Relaxed structures: amorphous Sn73Ga16Zn11 oxide

A learned potential made each cell by melting and quenching, and DFT then relaxed it at 0 K.

A cell of the glass, with its volume free (Ga6O65Sn26Zn4), relaxed in r2SCAN+rVV10:
101
Lattice="10.7665 0 0 0 10.7665 0 0 0 10.7665" pbc="T T T"
Sn 5.91 5.839 0.023
O 3.686 3.024 0.277
O 9.269 3.811 0.253
Sn 9.413 1.781 0.415
Sn 1.855 2.172 0.394
O 10.404 8.264 0.372
Sn 10.73 5.186 0.476
O 4.058 8.788 0.591
O 8.867 10.632 0.689
O 2.562 0.372 1.092
O 4.204 5.572 1.169
O 9.31 6.339 1.423
Sn 2.89 7.266 1.404
O 6.302 7.219 1.563
O 6.45 10.556 1.552
O 0.244 1.648 1.651
O 1.221 6.176 1.792
O 8.287 2.012 2.134
Ga 3.852 3.752 2.063
O 6.905 4.709 2.241
Sn 5.327 9.032 2.16
O 2.028 3.415 2.285
Sn 10.55 7.882 2.321
O 1.643 8.784 2.309
O 5.034 2.447 2.529
Sn 8.171 10.747 2.658
Ga 2.354 10.5 2.838
O 4.142 7.55 3.038
Sn 6.801 2.872 3.124
O 10.263 4.086 3.108
Zn 8.73 5.399 3.088
Sn 5.656 6.094 3.142
O 8.897 8.887 3.072
O 4.138 10.329 3.267
Zn 1.25 4.925 3.431
Sn 0.231 2.245 3.543
O 4.273 4.845 3.769
O 9.75 0.565 3.895
O 10.191 6.758 3.942
O 6.391 9.189 3.874
O 6.989 1.006 4.116
O 1.807 1.062 4.119
O 7.303 6.413 4.267
Ga 5.368 0.099 4.593
O 1.907 6.164 4.716
Sn 7.891 8.211 4.823
O 7.395 3.741 4.893
O 1.423 8.823 5.107
O 2.32 3.608 5.166
O 4.734 1.824 5.35
O 10.15 2.556 5.452
Sn 3.371 5.257 5.665
Sn 0.438 7.135 5.711
Sn 8.996 0.896 5.755
O 7.914 10.026 5.803
Sn 2.763 1.89 5.963
O 4.674 9.908 6.015
O 9.457 8.009 6.112
O 5.181 4.867 6.319
Sn 8.975 3.952 6.355
Sn 2.895 9.048 6.378
Sn 6.007 3.038 6.494
O 10.537 5.275 6.509
O 3.865 7.175 6.497
O 2.237 0.168 6.828
O 7.809 2.11 6.818
O 6.95 7.91 6.862
O 10.002 0.032 7.334
O 1.351 2.521 7.448
Zn 6.223 6.208 7.372
O 7.363 4.548 7.535
O 1.445 7.713 7.584
Sn 8.587 9.166 7.571
Zn 5.649 9.32 7.582
O 2.56 5.136 7.707
O 4.723 2.508 7.894
Sn 0.929 0.689 8.336
O 9.648 3.547 8.269
Sn 0.768 4.358 8.26
O 7.139 10.335 8.314
O 3.849 8.999 8.43
Sn 3.252 6.911 8.48
O 9.52 8.148 8.898
O 5.098 6.425 9.053
O 2.69 1.258 9.393
Sn 7.973 3.894 9.433
O 0.029 5.992 9.403
Ga 0.575 7.993 9.432
O 1.381 9.741 9.392
Ga 4.767 2.387 9.715
O 0.159 1.55 9.928
O 7.819 1.826 9.915
O 5.13 0.509 10.04
O 7.759 5.937 9.977
O 6.066 3.876 10.136
Sn 3.304 10.227 10.1
O 2.265 7.209 10.208
O 1.247 3.94 10.286
Sn 7.057 10.618 10.314
O 7.166 8.619 10.381
Ga 8.664 7.588 10.54

A cell of the glass, with its volume free (Ga6O65Sn26Zn4), relaxed in r2SCAN+rVV10:
101
Lattice="10.8568 0 0 0 10.8568 0 0 0 10.8568" pbc="T T T"
O 0.965 5.135 0.026
Zn 9.869 0.853 0.108
O 5.223 1.264 0.22
Sn 8.104 4.08 0.158
O 0.444 8.286 0.162
O 7.374 5.964 0.388
O 5.476 7.724 0.534
Sn 6.927 0.846 1.092
O 2.628 2.745 1.164
Sn 0.434 3.665 1.181
Sn 7.463 7.88 1.221
O 4.292 5.339 1.33
O 2.625 7.84 1.424
O 3.554 10.559 1.359
O 7.353 2.864 1.58
O 9.489 4.622 1.579
O 6.556 9.689 1.601
O 8.883 0.407 1.716
Sn 4.311 8.849 1.72
Sn 2.026 0.841 1.788
O 9.369 7.676 1.888
Ga 0.803 8.382 1.923
O 0.297 1.987 2.346
O 0.667 10.187 2.428
Sn 3.474 4.031 2.467
O 1.493 4.742 2.54
Ga 9.196 6.051 2.739
O 7.339 6.561 2.998
O 6.368 0.927 3.07
Sn 10.025 0.512 3.37
O 5.203 8.611 3.471
Zn 6.883 9.971 3.55
O 2.825 1.35 3.597
O 5.269 3.803 3.625
O 0.749 7.49 3.558
Sn 7.016 2.68 3.661
O 10.132 5.319 4.149
O 8.813 9.867 4.181
O 9.007 2.115 4.267
O 3.143 4.636 4.379
Sn 1.284 5.446 4.38
O 7.785 4.333 4.52
O 2.759 9.295 4.701
Sn 6.662 5.966 4.779
O 0.444 10.793 4.964
Sn 0.901 8.712 5.145
Sn 2.441 0.473 5.312
Ga 4.36 3.467 5.36
Sn 9.572 3.799 5.449
O 4.905 6.696 5.41
Sn 4.624 8.738 5.352
O 5.997 2.293 5.472
O 6.46 9.741 5.514
O 0.771 3.802 5.648
O 7.744 7.273 5.795
O 1.49 6.765 5.92
Sn 8.44 9.19 6.031
O 3.109 2.209 6.107
O 4.304 10.715 6.206
O 10.328 8.405 6.465
Sn 6.145 0.701 6.684
O 9.472 5.529 6.733
O 6.509 5.139 6.785
O 3.76 4.521 6.886
O 8.104 0.197 7.07
O 8.975 2.877 7.119
O 1.905 10.331 7.117
Sn 2.001 3.269 7.349
O 4.165 8.196 7.276
Sn 4.707 6.192 7.501
Sn 0.199 6.523 7.497
Zn 7.174 3.5 7.769
Sn 7.978 6.445 7.855
O 7.977 8.56 7.875
O 5.83 2.19 8.044
O 0.597 1.972 8.106
O 0.661 4.566 8.22
Sn 3.837 10.003 8.187
O 5.827 10.352 8.416
Ga 10.053 3.325 8.619
O 1.702 6.889 8.703
O 3.299 1.024 8.775
O 6.22 6.655 8.819
O 9.694 6.927 8.941
Sn 1.223 0.214 8.968
O 8.417 4.499 9.043
Sn 7.835 10.232 8.961
O 2.931 3.51 9.191
O 10.137 10.203 9.173
O 3.857 6.059 9.406
Sn 4.592 2.383 9.638
Ga 2.146 5.204 9.57
O 2.538 9.539 9.581
Ga 9.922 8.459 9.948
O 5.95 3.92 10.118
O 7.943 0.941 10.153
Zn 2.196 7.825 10.34
O 9.888 2.908 10.498
O 8.189 8.862 10.467
Sn 5.417 5.816 10.652
O 0.961 0.844 10.843

A cell of the glass, with its volume free (Ga6O67Sn27Zn4), relaxed in r2SCAN+rVV10:
104
Lattice="10.9577 0 0 0 10.9577 0 0 0 10.9577" pbc="T T T"
O 6.811 7.133 0.009
O 9.299 5.278 0.179
Zn 1.298 1.061 0.444
O 8.409 2.637 0.37
O 5.389 2.236 0.508
Sn 2.518 8.71 0.566
O 1.06 10.112 0.612
O 0.096 2.597 0.9
Sn 8.271 0.788 1.167
O 6.8 4.496 1.185
O 4.198 5.056 1.303
Sn 5.584 6.469 1.321
Ga 5.464 10.024 1.331
Sn 0.521 6.222 1.41
O 9.607 10.327 1.423
O 10.114 7.809 1.533
O 3.596 10.177 1.633
Zn 5.108 3.362 1.945
Sn 8.571 4.055 2.044
O 6.752 0.046 2.12
O 2.21 1.612 2.158
O 1.877 7.582 2.151
O 5.634 8.392 2.193
O 10.369 4.821 2.472
O 1.916 4.905 2.494
Sn 0.975 3.172 2.644
O 8.844 2.039 2.674
Sn 9.994 9.238 3.039
Sn 2.66 0.014 3.297
O 6.293 6.209 3.281
O 0.974 9.742 3.441
O 4.93 3.802 3.729
Ga 6.483 7.991 3.8
O 8.338 8.31 3.815
O 8.084 4.055 4.03
O 3.607 6.967 4.023
Sn 3.262 5.059 4.134
O 10.792 7.576 4.127
O 10.807 2.901 4.273
Sn 1.867 7.915 4.312
O 3.295 9.407 4.415
O 2.386 3.286 4.474
O 9.709 10.931 4.46
O 4.269 0.755 4.689
Sn 8.978 2.007 4.684
O 1.62 0.858 4.829
Sn 6.375 4.762 4.791
O 7.114 1.624 5.141
O 1.619 5.694 5.297
Sn 9.271 7.29 5.361
O 6.021 8.616 5.485
Ga 0.287 10.726 5.484
O 7.433 6.306 5.682
Sn 3.038 1.926 5.812
Sn 0.425 4.154 5.79
O 4.605 5.185 5.783
Sn 4.609 9.987 5.819
O 0.93 9.047 6.075
O 9.971 5.613 6.157
O 9.615 3.077 6.433
O 6.837 3.934 6.781
O 8.681 8.455 6.805
O 10.856 0.712 7.048
Sn 6.449 1.871 6.963
O 4.488 2.708 6.986
O 1.673 3.048 6.982
O 5.525 0.083 7.23
Sn 6.929 7.564 7.236
O 3.652 8.889 7.153
O 2.592 0.382 7.339
Sn 8.73 4.609 7.458
O 8.046 0.489 7.63
Sn 4.546 4.683 7.71
O 5.183 6.622 7.892
Sn 1.743 9.318 7.905
Sn 1.336 1.59 8.312
O 2.069 7.335 8.262
O 7.893 6.16 8.409
Ga 9.661 0.384 8.505
O 10.731 4.818 8.55
O 6.193 8.794 8.636
O 2.845 4.868 8.795
Sn 4.235 8.037 8.936
O 6.157 1.761 9.025
O 0.102 10.053 9.016
Sn 6.746 10.677 9.021
O 8.402 3.561 9.116
Ga 1.242 5.939 9.133
O 10.624 1.861 9.373
O 5.302 4.416 9.541
O 2.946 9.496 9.622
O 9.148 8.169 9.707
O 2.482 1.72 9.957
O 8.43 0.03 10.162
Zn 4.29 1.189 10.238
Sn 10.259 3.689 10.248
Ga 8.346 6.628 10.198
Sn 6.724 3.29 10.311
O 5.373 10.496 10.492
Zn 3.405 4.728 10.608
O 0.964 7.497 10.639
O 1.106 4.934 10.812
Sn 10.443 9.057 10.808
O 4.054 7.458 10.902

A cell of the glass, with its volume free (Ga6O67Sn27Zn4), relaxed in r2SCAN+rVV10:
104
Lattice="10.8862 0 0 0 10.8862 0 0 0 10.8862" pbc="T T T"
O 3.642 0.287 0.17
Sn 3.912 6.758 0.23
O 8.428 4.56 0.344
O 7.294 1.98 0.506
Sn 1.841 4.436 0.61
O 5.418 5.141 0.598
Sn 5.549 0.871 0.692
O 9.577 0.755 0.858
Sn 0.441 1.685 0.931
O 7.723 7.041 0.957
Sn 6.463 8.663 1.21
Sn 9.521 6.069 1.329
O 10.788 7.745 1.274
Sn 2.797 9.703 1.368
O 8.276 9.576 1.487
O 3.094 5.582 1.65
O 4.469 8.313 1.566
O 1.001 10.712 1.669
O 4.764 2.422 1.77
O 2.042 2.694 1.769
Sn 10.219 9.609 1.754
Ga 8.401 2.221 2.01
O 0.377 5.086 1.952
O 5.9 10.495 2.25
Ga 5.461 4.177 2.275
O 10.216 2.578 2.52
O 7.263 3.521 2.774
O 3.397 0.084 2.932
O 2.226 8.69 3.001
Sn 3.347 2.058 3.274
O 9.036 5.851 3.274
O 8.186 0.978 3.402
O 5.914 5.668 3.364
O 6.978 8.243 3.518
O 9.85 8.927 3.648
Sn 0.385 3.967 3.665
Sn 7.087 10.269 3.822
O 4.485 3.577 4
Ga 7.497 4.826 4.043
Zn 2.132 7.02 3.956
Ga 3.688 9.441 4.08
Ga 8.7 7.472 4.205
O 1.674 2.545 4.423
Zn 9.577 1.503 4.636
O 3.979 7.657 4.616
O 0.95 5.622 4.655
Ga 5.675 6.988 4.668
O 5.394 10.075 4.9
O 0.244 0.271 4.997
O 9.935 3.474 5.034
O 7.511 6.368 5.205
O 3.78 1.461 5.322
O 8.264 10.036 5.419
O 1.095 8.134 5.509
Sn 10.361 9.419 5.654
O 2.985 10.015 5.736
O 6.787 4.014 5.786
Sn 5.038 3.011 5.896
O 9.584 7.559 5.921
Sn 1.857 0.955 6.081
O 8.778 1.743 6.433
Sn 0.242 6.276 6.525
O 5.59 6.678 6.678
O 6.05 1.346 6.769
O 2.472 6.408 6.845
Sn 4.728 10.658 6.751
Sn 7.83 0.136 7.136
Sn 10.046 3.212 7.064
O 9.304 5.156 7.098
Sn 7.319 5.547 7.084
Sn 2.318 8.421 7.065
O 3.899 3.705 7.303
O 1.292 10.151 7.42
O 0.551 1.749 7.46
O 9.609 10.073 7.526
O 0.793 4.54 7.585
O 6.356 9.645 7.577
O 3.31 0.909 7.742
O 3.97 9.022 7.988
O 0.638 7.666 8.127
Sn 2.782 5.025 8.284
Sn 5.567 7.84 8.343
Sn 0.074 0.041 8.744
O 7.391 6.86 8.653
O 6.733 4.369 8.813
O 9.178 3.016 8.877
O 8.017 0.733 9.023
O 4.176 6.301 9.1
Sn 7.264 2.544 9.436
Sn 3.269 1.663 9.547
O 5.316 1.842 9.728
Zn 9.955 4.468 9.781
O 2.927 3.594 9.867
O 1.322 0.991 10.019
O 1.804 5.908 10.07
Sn 0.559 7.659 10.137
O 9.973 6.309 10.198
O 10.498 9.554 10.205
Sn 6.986 5.779 10.411
O 5.723 7.604 10.387
O 6.342 10.12 10.638
Zn 8.268 10.604 10.637
O 0.317 3.376 10.749
O 2.415 8.359 10.758

A cell of the glass, with its volume free (Ga6O67Sn27Zn4), relaxed in r2SCAN+rVV10:
104
Lattice="10.9049 0 0 0 10.9049 0 0 0 10.9049" pbc="T T T"
Sn 5.42 0.026 0.092
Sn 10.439 0.595 0.06
Sn 7.801 2.993 0.127
O 3.59 10.069 0.244
O 9.231 4.474 0.285
O 6.682 1.39 0.67
O 0.153 2.475 0.694
O 0.066 7.086 0.668
O 6.22 4.024 0.873
Sn 1.873 5.916 1.094
O 8.213 7.994 1.055
O 8.995 10.523 1.13
O 3.337 4.335 1.289
O 4.029 1.718 1.425
Sn 10.189 8.82 1.351
Sn 2.435 0.385 1.562
O 6.376 9.978 1.574
O 0.611 10.485 1.559
O 8.658 2.265 1.812
Sn 10.086 3.742 1.999
O 2.782 7.295 2.115
Sn 6.342 8.087 2.158
Sn 7.667 0.565 2.375
O 0.663 5.009 2.444
O 5.529 6.306 2.582
O 1.812 2.07 2.712
Ga 6.578 4.773 2.773
O 8.493 4.76 2.861
Sn 3.498 3.208 3.017
O 2.749 10.284 3.307
O 5.461 3.449 3.425
O 10.6 8.6 3.381
O 4.856 8.656 3.527
O 5.998 0.646 3.582
Sn 3.745 6.811 3.77
O 8.943 10.884 3.841
O 10.204 2.945 3.858
O 7.447 8.145 3.877
O 2.959 4.876 4.058
Ga 0.798 1.982 4.225
Zn 1.013 5.613 4.316
Sn 4.462 10.445 4.46
O 3.779 1.838 4.612
O 7.73 2.382 4.657
O 6.951 5.254 4.733
O 1.94 7.322 4.697
Sn 1.412 9.253 4.667
Sn 8.749 4.237 4.843
Sn 9.138 8.883 4.787
Sn 5.77 2.171 5.033
O 0.858 0.31 5.055
Ga 8.599 0.94 5.482
O 10.413 5.205 5.454
O 4.639 6.859 5.564
Sn 6.664 7.062 5.608
O 1.355 2.872 5.775
O 3.187 9.475 5.794
O 8.637 7.326 5.985
O 5.479 0.361 6.091
O 10.799 8.975 6.085
O 8.262 10.126 6.076
Zn 3.206 3.143 6.435
O 9.941 1.716 6.476
O 5.146 3.375 6.538
O 5.959 8.726 6.749
O 8.139 3.924 6.762
Sn 0.933 1.204 6.942
Ga 4.135 8.261 6.903
Zn 0.486 4.505 6.993
O 2.351 4.814 7.22
O 7.585 1.334 7.366
O 2.855 1.381 7.468
O 6.778 6.209 7.461
Zn 8.878 6.178 7.514
Sn 6.858 10.382 7.48
Sn 6.331 4.358 7.775
Sn 9.075 2.649 8.124
O 1.003 10.472 8.13
Sn 10.517 9.003 8.194
O 4.133 6.998 8.26
O 9.946 4.657 8.361
O 0.311 2.428 8.523
O 10.895 7.105 8.478
O 8.5 9.21 8.462
O 3.741 9.39 8.611
Sn 3.135 5.354 8.901
Sn 2.956 0.237 9.071
O 7.418 3.417 9.143
O 4.994 4.568 9.298
O 8.358 6.61 9.514
O 6.37 9.985 9.471
O 4.624 1.375 9.715
O 2.866 3.411 9.67
O 9.042 1.612 9.911
Ga 4.109 8.039 9.908
Sn 10.161 5.915 10.03
Sn 7.531 8.316 10.044
Ga 1.135 3.003 10.101
O 10.512 9.557 10.227
O 0.99 4.916 10.382
O 2.893 6.695 10.399
O 1.706 0.981 10.48
Sn 4.507 3.224 10.866
O 5.701 7.849 10.901
